Relaxed crystal structures

ThSnTe3 (Pnma), relaxed in r2SCAN+rVV10:
{"group": "Pnma", "cell": {"a": 11.329, "b": 4.435, "c": 15.554}, "sites": [["Sn", "4c", 0.0542, 0.25, 0.1507], ["Th", "4c", 0.1685, 0.25, 0.5415], ["Te", "4c", -0.0028, 0.25, 0.3822], ["Te", "4c", 0.1595, 0.25, 0.9728], ["Te", "4c", 0.2944, 0.25, 0.7174]]}

NaCuSnTe2 (Pnma), relaxed in r2SCAN+rVV10:
{"group": "Pnma", "cell": {"a": 16.743, "b": 4.325, "c": 7.533}, "sites": [["Na", "4c", 0.1528, 0.75, 0.9048], ["Cu", "4c", 0.028, 0.25, 0.0917], ["Sn", "4c", 0.1254, 0.75, 0.4383], ["Te", "4c", 0.0323, 0.25, 0.7439], ["Te", "4c", 0.188, 0.25, 0.1974]]}

NaAgSnTe2 (Pnma), relaxed in r2SCAN+rVV10:
{"group": "Pnma", "cell": {"a": 16.685, "b": 4.498, "c": 7.67}, "sites": [["Na", "4c", 0.1529, 0.75, 0.9347], ["Ag", "4c", 0.032, 0.25, 0.1052], ["Sn", "4c", 0.1245, 0.75, 0.443], ["Te", "4c", 0.0419, 0.25, 0.7258], ["Te", "4c", 0.1961, 0.25, 0.2151]]}

KCuSnTe2 (Pnma), relaxed in r2SCAN+rVV10:
{"group": "Pnma", "cell": {"a": 18.548, "b": 4.368, "c": 7.815}, "sites": [["K", "4c", 0.1616, 0.75, 0.8612], ["Cu", "4c", 0.0225, 0.25, 0.0844], ["Sn", "4c", 0.1139, 0.75, 0.4179], ["Te", "4c", 0.0252, 0.25, 0.7489], ["Te", "4c", 0.1671, 0.25, 0.1935]]}

LiCuSnTe2 (Pnma), relaxed in r2SCAN+rVV10:
{"group": "Pnma", "cell": {"a": 15.377, "b": 4.241, "c": 7.587}, "sites": [["Li", "4c", 0.1519, 0.75, 0.9542], ["Cu", "4c", 0.0293, 0.25, 0.0994], ["Sn", "4c", 0.1243, 0.75, 0.4461], ["Te", "4c", 0.0484, 0.25, 0.7557], ["Te", "4c", 0.2015, 0.25, 0.208]]}

NaCuSnTe2 (Pnma), relaxed in r2SCAN:
{"group": "Pnma", "cell": {"a": 17.001, "b": 4.339, "c": 7.65}, "sites": [["Na", "4c", 0.1542, 0.75, 0.8975], ["Cu", "4c", 0.0261, 0.25, 0.0898], ["Sn", "4c", 0.1234, 0.75, 0.4275], ["Te", "4c", 0.0319, 0.25, 0.7473], ["Te", "4c", 0.1861, 0.25, 0.1938]]}

NaCuSnTeSe (Pnma), relaxed in r2SCAN:
{"group": "Pnma", "cell": {"a": 16.049, "b": 4.248, "c": 7.492}, "sites": [["Na", "4c", 0.1682, 0.75, 0.922], ["Cu", "4c", 0.0287, 0.25, 0.0956], ["Sn", "4c", 0.1255, 0.75, 0.4238], ["Te", "4c", 0.0409, 0.25, 0.7458], ["Se", "4c", 0.1821, 0.25, 0.1997]]}

NaCuSnTe2 (Pnma), relaxed in r2SCAN+rVV10:
{"group": "Pnma", "cell": {"a": 17.643, "b": 4.285, "c": 7.642}, "sites": [["Sn", "4c", 0.1489, 0.75, 1.0673], ["Cu", "4c", -0.0153, 0.25, 0.0799], ["Na", "4c", 0.1265, 0.75, 0.5563], ["Te", "4c", 0.0129, 0.25, 0.7316], ["Te", "4c", 0.2152, 0.25, 0.281]]}

NaLiSnTe2 (Pnma), relaxed in r2SCAN+rVV10:
{"group": "Pnma", "cell": {"a": 16.344, "b": 4.578, "c": 7.608}, "sites": [["Sn", "4c", 0.1527, 0.75, -0.0165], ["Li", "4c", 0.0345, 0.25, 0.1374], ["Na", "4c", 0.1197, 0.75, 0.4933], ["Te", "4c", 0.0449, 0.25, 0.7551], ["Te", "4c", 0.207, 0.25, 0.2338]]}

NaLiSnTe2 (Pnma), relaxed in r2SCAN+rVV10:
{"group": "Pnma", "cell": {"a": 17.032, "b": 4.502, "c": 7.538}, "sites": [["Na", "4c", 0.1545, 0.75, 0.917], ["Li", "4c", 0.0369, 0.25, 0.1225], ["Sn", "4c", 0.1211, 0.75, 0.4383], ["Te", "4c", 0.035, 0.25, 0.7474], ["Te", "4c", 0.1918, 0.25, 0.2133]]}

Li2SnTe2 (Pnma), relaxed in r2SCAN+rVV10:
{"group": "Pnma", "cell": {"a": 16.255, "b": 4.49, "c": 7.432}, "sites": [["Li", "4c", 0.047, 0.25, 0.1255], ["Li", "4c", 0.1998, 0.25, 0.8677], ["Sn", "4c", 0.1197, 0.75, 0.4914], ["Te", "4c", 0.037, 0.25, 0.7482], ["Te", "4c", 0.2087, 0.25, 0.2483]]}

NaCuSnTe2 (Pnma), relaxed in r2SCAN+rVV10:
{"group": "Pnma", "cell": {"a": 7.561, "b": 4.245, "c": 16.338}, "sites": [["Na", "4c", 0.8705, 0.75, 0.1642], ["Cu", "4c", 0.0863, 0.25, 0.0308], ["Sn", "4c", 0.4324, 0.75, 0.1288], ["Te", "4c", 0.74, 0.25, 0.0297], ["Te", "4c", 0.1867, 0.25, 0.1928]]}

KCuSnTe2 (Pnma), relaxed in r2SCAN:
{"group": "Pnma", "cell": {"a": 8.028, "b": 4.328, "c": 17.99}, "sites": [["K", "4c", 0.8432, 0.75, 0.1746], ["Cu", "4c", 0.0822, 0.25, 0.0215], ["Sn", "4c", 0.4035, 0.75, 0.1158], ["Te", "4c", 0.7555, 0.25, 0.0271], ["Te", "4c", 0.1868, 0.25, 0.1757]]}

KAgSnTe2 (Pnma), relaxed in r2SCAN+rVV10:
{"group": "Pnma", "cell": {"a": 7.886, "b": 4.509, "c": 17.559}, "sites": [["K", "4c", 0.8815, 0.75, 0.173], ["Ag", "4c", 0.0935, 0.25, 0.032], ["Sn", "4c", 0.4347, 0.75, 0.1161], ["Te", "4c", 0.7254, 0.25, 0.0329], ["Te", "4c", 0.2221, 0.25, 0.1848]]}

NaAgSnTe2 (P4/nmm), relaxed in r2SCAN+rVV10:
{"group": "P4/nmm", "origin": 2, "cell": {"a": 4.494, "c": 13.841}, "sites": [["Ag", "2a", 0.75, 0.25, 0], ["Te", "2c", 0.25, 0.25, 0.1352], ["Na", "2c", 0.25, 0.25, 0.8295], ["Te", "2c", 0.25, 0.25, 0.6077], ["Sn", "2c", 0.25, 0.25, 0.3886]]}

NaAgSnTe2 (Pnma), relaxed in r2SCAN+rVV10:
{"group": "Pnma", "cell": {"a": 27.584, "b": 4.504, "c": 4.528}, "sites": [["Ag", "4c", 0.0001, 0.25, 0.2512], ["Te", "4c", 0.0674, 0.25, 0.7517], ["Na", "4c", 0.0855, 0.75, 0.2494], ["Te", "4c", 0.1964, 0.75, 0.3477], ["Sn", "4c", 0.1936, 0.25, 0.7996]]}
